Relaxed structures from a DFT study of O on As's site next to O on As's site in GaAs (F-43m)

They can include metastable forms and reference structures, such as a clean host or a free molecule. Learned potentials proposed many of the starting structures, and made any amorphous part.

A periodic cell (As126Ga128O2, charge +2), relaxed in r2SCAN:
256
Lattice="-11.3358 11.3358 11.3358 11.3358 -11.3358 11.3358 11.3358 11.3358 -11.3358" pbc="T T T"
As 7.09 7.09 -7.074
As 12.731 7.093 -7.06
As 9.931 9.931 -7.091
As 7.093 12.731 -7.06
Ga 5.666 5.666 -5.668
Ga 8.517 8.518 -5.681
Ga 11.316 5.728 -5.584
Ga 14.154 8.496 -5.647
Ga 5.728 11.317 -5.584
Ga 8.496 14.154 -5.647
As 12.736 4.271 -4.233
As 7.079 4.356 -4.159
As 4.356 7.08 -4.16
As 4.271 12.737 -4.233
As 9.904 7.241 -4.128
As 7.241 9.905 -4.128
Ga 11.283 2.877 -2.839
Ga 16.984 2.855 -2.843
Ga 14.115 5.731 -2.83
Ga 2.877 11.283 -2.838
Ga 5.731 14.115 -2.83
Ga 2.854 16.984 -2.843
Ga 8.403 5.915 -2.719
Ga 5.915 8.403 -2.72
Ga 11.238 8.812 -2.71
Ga 8.812 11.238 -2.71
O 10.213 10.213 -1.699
O 7.344 7.344 -1.633
As 4.194 4.194 -1.451
As 12.723 1.449 -1.423
As 18.404 1.429 -1.425
As 9.828 4.333 -1.419
As 15.553 4.286 -1.425
As 12.661 7.193 -1.418
As 4.333 9.829 -1.419
As 1.449 12.723 -1.423
As 7.193 12.661 -1.418
As 4.286 15.553 -1.425
As 1.428 18.404 -1.425
Ga 11.232 11.232 -0.294
Ga 8.086 8.086 -0.062
Ga 17.001 0.003 -0.003
Ga 2.782 2.782 0.025
Ga 8.504 2.808 -0.027
Ga 14.169 2.837 -0.008
Ga 19.827 2.831 -0.004
Ga 11.342 5.653 -0.034
Ga 17.002 5.664 -0.002
Ga 2.808 8.504 -0.027
Ga 14.172 8.496 -0.003
Ga 5.653 11.342 -0.034
Ga 2.836 14.17 -0.008
Ga 8.496 14.172 -0.003
Ga 0.002 17.001 -0.003
Ga 5.663 17.002 -0.002
Ga 2.831 19.827 -0.004
Ga 5.368 5.368 0.264
As 9.838 7.051 1.31
As 7.051 9.839 1.31
As 12.658 9.92 1.289
As 9.92 12.658 1.289
As 12.771 -1.412 1.432
As 4.241 1.391 1.415
As 9.922 1.417 1.41
As 15.587 1.417 1.42
As 21.243 1.413 1.411
As 1.39 4.242 1.415
As 7.097 4.201 1.442
As 18.415 4.241 1.422
As 12.752 4.259 1.404
As 4.201 7.097 1.442
As 1.417 9.923 1.41
As -1.412 12.771 1.432
As 4.259 12.752 1.404
As 1.416 15.587 1.42
As 4.241 18.415 1.422
As 1.412 21.244 1.411
Ga 17.01 -2.836 2.839
Ga 2.826 -0.022 2.836
Ga 8.508 -0.01 2.824
Ga 19.834 -0.005 2.831
Ga -0.022 2.826 2.836
Ga 11.344 2.833 2.822
Ga 17.003 2.821 2.847
Ga 14.17 5.671 2.823
Ga -0.01 8.508 2.824
Ga 11.278 8.53 2.759
Ga 2.833 11.344 2.822
Ga 8.53 11.278 2.759
Ga 5.671 14.171 2.823
Ga -2.836 17.01 2.839
Ga 2.821 17.003 2.847
Ga -0.005 19.835 2.831
Ga 11.362 -2.834 2.851
Ga 14.197 -0.004 2.861
Ga 5.631 2.785 2.868
Ga 2.785 5.632 2.868
Ga 8.477 5.665 2.856
Ga 5.664 8.477 2.856
Ga -2.834 11.362 2.851
Ga -0.004 14.197 2.861
As 1.428 1.428 4.231
As 15.583 4.248 4.249
As 9.923 4.25 4.238
As 12.708 7.094 4.187
As 4.25 9.924 4.238
As 9.905 9.905 4.235
As 7.094 12.708 4.187
As 4.248 15.584 4.249
As 12.793 -4.249 4.283
As 4.239 -1.425 4.264
As 9.926 -1.42 4.25
As 15.637 -1.42 4.3
As 7.097 1.402 4.253
As 12.761 1.417 4.251
As -1.425 4.239 4.264
As 4.246 4.247 4.26
As 1.402 7.097 4.253
As 7.079 7.08 4.268
As -1.42 9.926 4.25
As -4.25 12.793 4.283
As 1.416 12.761 4.251
As -1.42 15.638 4.301
Ga 0.023 0.023 5.644
Ga 14.144 8.503 5.629
Ga 8.503 14.145 5.629
Ga 8.501 -2.838 5.661
Ga 14.23 -2.834 5.724
Ga 5.671 -0.013 5.668
Ga 11.343 -0.002 5.664
Ga 2.83 2.83 5.674
Ga 8.503 2.834 5.668
Ga 14.181 2.826 5.671
Ga -0.013 5.672 5.668
Ga 5.659 5.659 5.687
Ga 11.339 5.675 5.655
Ga 17 5.663 5.666
Ga -2.838 8.502 5.661
Ga 2.834 8.503 5.668
Ga 8.502 8.502 5.681
Ga -0.002 11.343 5.664
Ga 5.675 11.339 5.655
Ga 11.333 11.333 5.655
Ga -2.835 14.231 5.724
Ga 2.826 14.181 5.671
Ga 5.663 17 5.666
As 9.919 -4.268 7.065
As 4.247 -4.247 7.091
As 1.421 -1.364 7.094
As 7.09 -1.422 7.085
As 12.761 -1.429 7.088
As -1.364 1.421 7.094
As 4.278 1.432 7.072
As 9.926 1.414 7.08
As -4.247 4.247 7.091
As 12.759 4.248 7.074
As 1.432 4.279 7.072
As 7.094 4.253 7.087
As -1.423 7.09 7.085
As 4.252 7.094 7.087
As 9.925 7.082 7.083
As 15.57 7.085 7.06
As -4.268 9.919 7.064
As 1.414 9.926 7.08
As 7.082 9.925 7.083
As 12.749 9.915 7.07
As 9.915 12.749 7.07
As -1.429 12.761 7.088
As 4.247 12.759 7.074
As 7.085 15.57 7.06
Ga 8.497 -5.676 8.485
Ga 14.154 -5.647 8.493
Ga 5.67 -2.833 8.506
Ga 11.32 -2.837 8.489
Ga 2.873 0.027 8.484
Ga 8.501 0.002 8.5
Ga 5.679 2.84 8.508
Ga 11.355 2.819 8.496
Ga 0.027 2.873 8.484
Ga -2.834 5.67 8.506
Ga 2.84 5.679 8.508
Ga 8.512 5.666 8.505
Ga -5.676 8.497 8.485
Ga 0.002 8.501 8.5
Ga 5.666 8.512 8.505
Ga 11.344 8.497 8.501
Ga -2.837 11.32 8.489
Ga 8.497 11.345 8.501
Ga 2.819 11.356 8.496
Ga -5.647 14.154 8.493
As 9.908 -7.091 9.91
As 7.087 -4.257 9.916
As 12.732 -4.256 9.914
As 4.251 -1.414 9.917
As 9.917 -1.415 9.919
As 1.419 1.42 9.871
As 7.09 1.419 9.922
As 4.244 4.245 9.917
As 9.933 4.239 9.915
As -1.415 4.252 9.917
As -4.257 7.087 9.916
As 1.418 7.091 9.922
As 7.081 7.081 9.916
As -7.091 9.909 9.91
As -1.416 9.917 9.919
As 4.239 9.933 9.915
As 9.911 9.911 9.912
As -4.256 12.732 9.914
Ga 11.313 -5.672 11.332
Ga 8.496 -2.83 11.339
Ga 5.672 -0.002 11.333
Ga 11.333 0.011 11.335
Ga 2.825 2.825 11.338
Ga 8.506 2.838 11.338
Ga -0.002 5.672 11.333
Ga 5.664 5.665 11.338
Ga -2.831 8.497 11.339
Ga 2.837 8.507 11.338
Ga 8.496 8.497 11.335
Ga -5.673 11.313 11.332
Ga 0.011 11.333 11.335
Ga 11.32 11.32 11.338
As 4.254 -4.249 12.748
As 4.245 1.413 12.744
As 1.412 4.246 12.744
As -4.249 4.254 12.747
As 9.917 7.081 12.75
As 7.081 9.917 12.75
As 9.909 -4.255 12.756
As 7.089 -1.403 12.764
As 7.085 4.252 12.756
As -1.403 7.089 12.764
As 4.251 7.086 12.756
As -4.255 9.91 12.756
Ga 2.774 -0.003 14.101
Ga -0.003 2.774 14.101
Ga 8.492 -5.676 14.176
Ga 5.666 -2.829 14.165
Ga 5.666 2.833 14.169
Ga -2.829 5.666 14.165
Ga 2.833 5.666 14.169
Ga -5.677 8.493 14.176
As 4.212 -1.41 15.54
As -1.41 4.212 15.54
As 7.078 -4.252 15.586
As 1.406 1.407 15.564
As 4.253 4.253 15.584
As -4.252 7.079 15.586
Ga 5.648 0.003 16.976
Ga 2.831 2.832 16.986
Ga 0.002 5.648 16.976
As 4.249 1.422 18.409
As 1.421 4.249 18.409
Ga 2.836 -0.006 19.827
Ga -0.006 2.836 19.827
As 1.395 1.395 21.239

A periodic cell (As126Ga128O2, charge +2), relaxed in HSE06:
256
Lattice="-11.367 11.367 11.367 11.367 -11.367 11.367 11.367 11.367 -11.367" pbc="T T T"
As 7.159 7.16 -7.133
As 9.964 9.965 -7.116
Ga 11.384 5.688 -5.68
Ga 8.575 8.575 -5.653
Ga 5.688 11.385 -5.68
Ga 5.986 5.987 -5.405
As 9.967 7.113 -4.254
As 7.112 9.967 -4.254
As 7.141 4.241 -4.236
As 12.796 4.275 -4.249
As 4.24 7.142 -4.236
As 4.274 12.797 -4.249
Ga 8.564 5.708 -2.806
Ga 14.214 5.708 -2.822
Ga 11.387 8.537 -2.831
Ga 5.707 8.565 -2.806
Ga 8.537 11.388 -2.831
Ga 5.707 14.215 -2.822
As 18.456 1.426 -1.412
As 4.254 4.254 -1.433
As 9.96 4.257 -1.412
As 15.633 4.269 -1.421
As 7.111 7.111 -1.409
As 12.8 7.144 -1.382
As 9.949 9.949 -1.423
As 4.257 9.961 -1.412
As 7.143 12.8 -1.382
As 4.269 15.633 -1.421
As 1.425 18.457 -1.412
Ga 17.037 -0.008 0.006
Ga 2.841 2.842 0.008
Ga 8.5 2.836 -0.026
Ga 14.208 2.842 -0.009
Ga 5.682 5.683 -0.003
Ga 11.38 5.692 0.006
Ga 2.836 8.501 -0.026
Ga 8.536 8.537 0.008
Ga 5.691 11.38 0.006
Ga 11.361 11.362 -0.002
Ga 2.841 14.209 -0.009
As 12.794 -1.433 1.431
As 18.466 -1.424 1.423
As 4.266 1.416 1.414
As 9.935 1.416 1.402
As 15.626 1.425 1.419
As 1.416 4.267 1.414
As 7.101 4.258 1.412
As 12.791 4.259 1.419
As 4.258 7.102 1.412
As 9.95 7.108 1.423
As 1.415 9.936 1.402
As 7.107 9.951 1.423
As 4.258 12.791 1.419
As 1.424 15.626 1.419
Ga 17.029 -2.824 2.843
Ga 2.85 -0.006 2.84
Ga 8.545 -0.024 2.833
Ga 14.203 0.009 2.84
Ga 19.888 0.006 2.837
Ga 5.689 2.833 2.84
Ga 11.36 2.837 2.83
Ga 17.056 2.846 2.83
Ga -0.006 2.851 2.84
Ga 2.832 5.689 2.84
Ga 8.528 5.677 2.837
Ga 14.213 5.674 2.84
Ga -0.025 8.546 2.833
Ga 5.677 8.528 2.837
Ga 11.387 8.508 2.843
Ga 2.837 11.361 2.83
Ga 8.507 11.388 2.843
Ga 0.009 14.203 2.841
Ga 5.673 14.214 2.841
Ga -2.825 17.029 2.842
Ga 2.846 17.056 2.83
Ga 0.006 19.889 2.837
As 9.89 9.891 4.234
As 9.981 -1.46 4.254
As 4.279 -1.434 4.253
As 15.631 -1.403 4.266
As 1.425 1.425 4.252
As 7.117 1.403 4.253
As 12.782 1.423 4.264
As 18.473 1.429 4.257
As -1.435 4.28 4.253
As 4.258 4.258 4.252
As 9.943 4.255 4.257
As 15.634 4.26 4.264
As 1.403 7.118 4.253
As 7.085 7.086 4.251
As 12.785 7.087 4.266
As 4.254 9.944 4.257
As -1.46 9.982 4.254
As 1.422 12.783 4.264
As 7.086 12.786 4.266
As -1.404 15.632 4.266
As 4.26 15.635 4.264
As 1.428 18.473 4.257
Ga 14.203 -2.835 5.649
Ga 14.213 8.518 5.649
Ga -2.836 14.204 5.649
Ga 8.517 14.214 5.649
Ga 5.689 -5.68 5.68
Ga 11.365 -5.682 5.683
Ga 2.851 -2.841 5.677
Ga 8.528 -2.845 5.676
Ga 0.013 0.013 5.684
Ga 5.688 -0.005 5.677
Ga 11.363 -0.006 5.68
Ga 2.841 2.842 5.679
Ga 8.524 2.831 5.677
Ga 14.208 2.842 5.69
Ga -2.841 2.852 5.677
Ga -5.681 5.689 5.68
Ga -0.006 5.689 5.677
Ga 5.67 5.67 5.684
Ga 11.361 5.666 5.687
Ga -2.846 8.529 5.676
Ga 2.831 8.524 5.677
Ga 8.475 8.475 5.713
Ga -5.683 11.366 5.683
Ga -0.006 11.364 5.68
Ga 5.665 11.362 5.687
Ga 2.841 14.209 5.69
Ga 11.063 11.064 5.961
As 4.268 -4.256 7.107
As 9.948 -4.265 7.095
As 1.428 -1.42 7.096
As 7.105 -1.422 7.104
As 12.79 -1.43 7.095
As -1.421 1.429 7.096
As 4.264 1.419 7.095
As 9.939 1.415 7.107
As -4.257 4.268 7.107
As 1.418 4.265 7.095
As 7.103 4.255 7.096
As 12.775 4.254 7.118
As -1.423 7.106 7.104
As 4.254 7.104 7.096
As 9.937 7.083 7.113
As -4.266 9.948 7.095
As 1.414 9.94 7.107
As 7.082 9.938 7.113
As 12.809 9.909 7.131
As -1.431 12.79 7.095
As 4.253 12.776 7.118
As 9.908 12.81 7.131
Ga 14.208 -5.765 8.459
Ga 8.53 -5.683 8.517
Ga 5.683 -2.835 8.532
Ga 11.365 -2.847 8.517
Ga 2.844 0.001 8.514
Ga 8.518 0 8.532
Ga 14.206 0.003 8.516
Ga 0 2.845 8.514
Ga 5.682 2.839 8.514
Ga 11.342 2.836 8.545
Ga -2.836 5.683 8.532
Ga 2.838 5.683 8.514
Ga 8.512 5.663 8.536
Ga 14.21 5.681 8.516
Ga -5.683 8.53 8.517
Ga -0.001 8.519 8.532
Ga 5.662 8.513 8.536
Ga 2.835 11.342 8.545
Ga -2.847 11.366 8.517
Ga -5.766 14.209 8.459
Ga 0.002 14.207 8.516
Ga 5.68 14.211 8.516
Ga 11.342 8.486 8.561
Ga 8.486 11.343 8.561
As 9.986 -7.113 9.889
As 7.107 -4.26 9.944
As 12.796 -4.304 9.889
As 9.943 -1.424 9.944
As 1.409 1.41 9.927
As 12.781 1.417 9.946
As 4.273 4.274 9.927
As -4.261 7.107 9.944
As 7.101 7.101 9.944
As -1.425 9.944 9.944
As -7.114 9.987 9.889
As -4.304 12.797 9.889
As 1.416 12.781 9.946
As 4.256 -1.404 9.96
As 7.087 1.427 9.96
As -1.404 4.256 9.96
As 9.906 4.25 9.985
As 1.427 7.087 9.96
As 4.25 9.907 9.985
As 9.938 9.939 9.958
Ga 8.549 -8.52 11.341
Ga 11.369 -5.686 11.346
Ga 2.841 2.842 11.303
Ga -8.52 8.549 11.341
Ga -5.687 11.37 11.346
Ga 5.683 -5.673 11.366
Ga 2.845 -2.782 11.427
Ga 8.518 -2.836 11.369
Ga 5.676 0.007 11.385
Ga 11.355 0 11.366
Ga -2.783 2.845 11.427
Ga 8.465 2.838 11.427
Ga -5.673 5.684 11.366
Ga 0.006 5.677 11.385
Ga 5.688 5.689 11.365
Ga 11.358 5.67 11.373
Ga -2.836 8.519 11.369
Ga 2.838 8.465 11.427
Ga 8.513 8.514 11.375
Ga -0.001 11.356 11.366
As 9.948 -9.942 12.779
As 7.114 -7.099 12.769
As 9.943 -4.261 12.774
As 4.255 -4.25 12.798
As 7.089 -1.406 12.798
As 9.933 1.428 12.798
As 4.219 1.464 12.782
As 1.464 4.219 12.782
As -4.251 4.256 12.798
As -7.1 7.115 12.769
As -1.406 7.089 12.798
As 9.942 7.1 12.79
As -9.943 9.948 12.779
As -4.261 9.944 12.774
As 1.406 -1.326 12.876
As -1.327 1.406 12.876
As 7.009 4.277 12.876
As 4.277 7.01 12.876
Ga 8.504 -5.659 14.2
Ga 5.621 -2.78 14.213
Ga 8.463 0.062 14.213
Ga -2.781 5.621 14.213
Ga -5.66 8.505 14.2
Ga 0.061 8.464 14.213
Ga 2.714 0.267 14.295
Ga 0.266 2.715 14.294
Ga 5.415 2.969 14.295
Ga 2.969 5.416 14.295
O 1.76 1.761 15.264
O 3.922 3.923 15.265
As 7.068 -4.224 15.62
As 4.165 -1.306 15.625
As 6.988 1.517 15.625
As -1.307 4.166 15.626
As 1.517 6.989 15.625
As -4.225 7.069 15.62
Ga 2.841 2.842 16.507
As 4.178 1.505 18.255
As 1.504 4.179 18.254
As 4.259 -4.253 18.462
As -4.254 4.26 18.462
Ga 2.841 0.082 19.826
Ga 0.081 2.842 19.826
As 1.429 1.429 21.301
Ga 0 0.001 22.73

A periodic cell (As126Ga128O2, charge +2), relaxed in DD-r2SCAN (8.6% exact exchange):
256
Lattice="-11.3152 11.3152 11.3152 11.3152 -11.3152 11.3152 11.3152 11.3152 -11.3152" pbc="T T T"
As 7.121 7.122 -7.097
As 12.736 7.075 -7.074
As 9.916 9.918 -7.08
As 7.073 12.737 -7.074
Ga 11.332 5.662 -5.651
Ga 5.661 11.333 -5.651
Ga 8.532 8.533 -5.625
Ga 5.942 5.943 -5.394
As 7.103 4.221 -4.219
As 12.737 4.255 -4.226
As 4.22 7.104 -4.219
As 9.92 7.08 -4.232
As 7.079 9.922 -4.232
As 4.254 12.739 -4.226
Ga 8.521 5.682 -2.793
Ga 14.149 5.682 -2.805
Ga 5.681 8.522 -2.794
Ga 11.334 8.498 -2.815
Ga 8.497 11.335 -2.815
Ga 5.681 14.15 -2.805
As 1.422 1.423 -1.422
As 18.374 1.42 -1.404
As 4.234 4.235 -1.422
As 9.912 4.238 -1.404
As 15.561 4.25 -1.411
As 7.077 7.078 -1.4
As 12.74 7.111 -1.373
As 4.237 9.913 -1.404
As 9.903 9.904 -1.413
As 7.11 12.742 -1.373
As 4.249 15.562 -1.411
As 1.419 18.375 -1.404
Ga 0.001 0.002 0
Ga 16.96 -0.007 0.008
Ga 2.828 2.829 0.012
Ga 8.461 2.824 -0.023
Ga 14.143 2.829 -0.006
Ga 5.655 5.656 0
Ga 11.326 5.666 0.008
Ga 2.823 8.463 -0.023
Ga 8.496 8.498 0.01
Ga 5.664 11.327 0.008
Ga 11.309 11.31 0.002
Ga 2.828 14.144 -0.006
Ga -0.009 16.961 0.008
As 12.735 -1.426 1.428
As 18.382 -1.417 1.419
As 4.247 1.41 1.412
As 9.889 1.41 1.4
As 15.555 1.418 1.415
As 1.409 4.248 1.412
As 7.069 4.239 1.409
As 12.731 4.24 1.415
As 4.238 7.07 1.409
As 9.904 7.075 1.419
As 1.409 9.891 1.4
As 7.074 9.905 1.419
As -1.427 12.737 1.428
As 4.239 12.732 1.415
As 1.417 15.556 1.415
As -1.418 18.383 1.419
Ga 16.952 -2.811 2.832
Ga 2.837 -0.006 2.831
Ga 8.506 -0.024 2.823
Ga 14.138 0.01 2.831
Ga 19.798 0.006 2.828
Ga -0.007 2.838 2.831
Ga 5.663 2.82 2.831
Ga 11.308 2.825 2.82
Ga 16.978 2.833 2.82
Ga 14.148 5.649 2.831
Ga 2.819 5.664 2.831
Ga 8.489 5.652 2.828
Ga -0.025 8.507 2.823
Ga 5.651 8.49 2.828
Ga 11.334 8.469 2.832
Ga 2.824 11.309 2.82
Ga 8.468 11.336 2.832
Ga 0.008 14.14 2.831
Ga 5.647 14.149 2.831
Ga -2.812 16.953 2.832
Ga 2.832 16.979 2.82
Ga 0.005 19.799 2.828
As 9.935 -1.452 4.238
As 4.26 -1.427 4.237
As 15.559 -1.397 4.249
As 1.417 1.418 4.237
As 7.084 1.397 4.237
As 12.724 1.417 4.248
As 4.239 4.24 4.237
As 9.898 4.236 4.241
As 15.563 4.241 4.248
As -1.428 4.261 4.237
As 1.396 7.085 4.237
As 7.055 7.056 4.235
As 12.727 7.055 4.249
As -1.453 9.936 4.238
As 4.235 9.899 4.241
As 9.85 9.851 4.218
As 1.416 12.725 4.248
As 7.054 12.728 4.249
As -1.398 15.56 4.249
As 4.24 15.564 4.248
Ga 14.137 -2.821 5.628
Ga 14.149 8.479 5.628
Ga -2.822 14.139 5.628
Ga 8.478 14.15 5.628
Ga 5.662 -5.654 5.658
Ga 11.312 -5.655 5.661
Ga 2.838 -2.827 5.655
Ga 8.488 -2.831 5.654
Ga 0.011 0.012 5.662
Ga 5.661 -0.004 5.655
Ga 11.311 -0.005 5.658
Ga -2.829 2.839 5.655
Ga 2.828 2.829 5.657
Ga 8.484 2.819 5.655
Ga 14.143 2.829 5.667
Ga 5.645 5.646 5.662
Ga 11.31 5.64 5.664
Ga -5.655 5.663 5.658
Ga -0.006 5.663 5.655
Ga 8.439 8.44 5.691
Ga -2.833 8.49 5.654
Ga 2.818 8.486 5.655
Ga -5.657 11.314 5.661
Ga -0.006 11.312 5.658
Ga 5.639 11.311 5.664
Ga 2.828 14.144 5.667
Ga 11.029 11.03 5.921
As 4.248 -4.236 7.078
As 9.902 -4.245 7.067
As 1.421 -1.414 7.067
As 7.072 -1.415 7.076
As 12.731 -1.422 7.066
As -1.415 1.422 7.067
As 4.245 1.412 7.066
As 9.893 1.409 7.078
As -4.238 4.249 7.078
As 1.411 4.246 7.066
As 7.071 4.236 7.067
As 12.717 4.235 7.089
As -1.416 7.073 7.076
As 4.235 7.072 7.067
As 9.892 7.052 7.083
As -4.246 9.903 7.067
As 1.408 9.894 7.078
As 7.051 9.894 7.083
As 12.751 9.87 7.096
As -1.423 12.732 7.066
As 4.234 12.718 7.089
As 9.868 12.752 7.096
Ga 14.143 -5.737 8.426
Ga -5.739 14.144 8.425
Ga 8.49 -5.656 8.482
Ga 5.656 -2.821 8.498
Ga 11.313 -2.833 8.482
Ga 2.83 0.001 8.48
Ga 8.478 0.001 8.498
Ga 14.141 0.003 8.481
Ga 0 2.832 8.48
Ga 5.656 2.826 8.48
Ga 11.29 2.823 8.51
Ga 8.474 5.638 8.5
Ga -2.823 5.658 8.498
Ga 2.825 5.657 8.48
Ga 14.145 5.655 8.481
Ga -5.657 8.491 8.482
Ga -0.001 8.479 8.498
Ga 5.637 8.475 8.5
Ga 11.29 8.451 8.522
Ga -2.834 11.314 8.482
Ga 2.822 11.291 8.51
Ga 8.45 11.291 8.522
Ga 0.002 14.142 8.481
Ga 5.654 14.146 8.481
As 9.94 -7.08 9.849
As 12.737 -4.283 9.849
As -7.081 9.941 9.848
As -4.284 12.738 9.848
As 7.074 -4.24 9.902
As 4.236 -1.396 9.919
As 9.897 -1.417 9.902
As 1.403 1.404 9.886
As 7.053 1.421 9.919
As 12.722 1.411 9.904
As -1.397 4.237 9.919
As 9.861 4.232 9.942
As 4.253 4.254 9.886
As -4.241 7.075 9.902
As 1.42 7.054 9.919
As 7.068 7.069 9.902
As -1.418 9.898 9.902
As 4.231 9.862 9.942
As 9.894 9.895 9.915
As 1.41 12.723 9.904
Ga 8.51 -8.481 11.293
Ga 11.317 -5.66 11.299
Ga 5.657 -5.647 11.318
Ga 8.479 -2.822 11.321
Ga 5.648 0.009 11.339
Ga 11.304 0 11.318
Ga 2.828 2.829 11.259
Ga 0.008 5.649 11.339
Ga -5.648 5.658 11.318
Ga 5.662 5.663 11.317
Ga -8.482 8.511 11.293
Ga -2.823 8.48 11.321
Ga 8.475 8.476 11.325
Ga -5.661 11.318 11.299
Ga -0.001 11.305 11.318
Ga 2.832 -2.769 11.378
Ga -2.77 2.833 11.378
Ga 8.426 2.825 11.378
Ga 2.824 8.427 11.378
As 9.902 -9.896 12.724
As 7.082 -7.067 12.715
As 4.236 -4.231 12.743
As 9.898 -4.241 12.719
As 7.056 -1.399 12.744
As 4.198 1.459 12.733
As -4.232 4.237 12.743
As 1.457 4.199 12.733
As -7.068 7.083 12.715
As -1.4 7.057 12.744
As -9.897 9.903 12.724
As -4.242 9.899 12.719
As 1.399 -1.32 12.821
As -1.322 1.4 12.821
As 6.977 4.258 12.821
As 4.257 6.979 12.821
Ga 8.465 -5.633 14.139
Ga -5.635 8.467 14.139
Ga 5.596 -2.768 14.151
Ga 8.425 0.061 14.151
Ga 2.7 0.262 14.237
Ga 0.261 2.701 14.237
Ga 5.394 2.957 14.237
Ga 2.956 5.396 14.237
Ga -2.769 5.597 14.151
Ga 0.06 8.426 14.151
O 1.747 1.748 15.208
O 3.909 3.91 15.208
As 7.036 -4.205 15.553
As 4.148 -1.302 15.559
As 6.959 1.509 15.559
As -1.303 4.149 15.559
As -4.206 7.037 15.553
As 1.508 6.96 15.559
Ga 2.828 2.829 16.447
As 4.16 1.497 18.178
As 1.495 4.162 18.178
As 4.24 -4.235 18.381
As -4.236 4.242 18.381
Ga 2.828 0.08 19.741
Ga 0.079 2.829 19.741
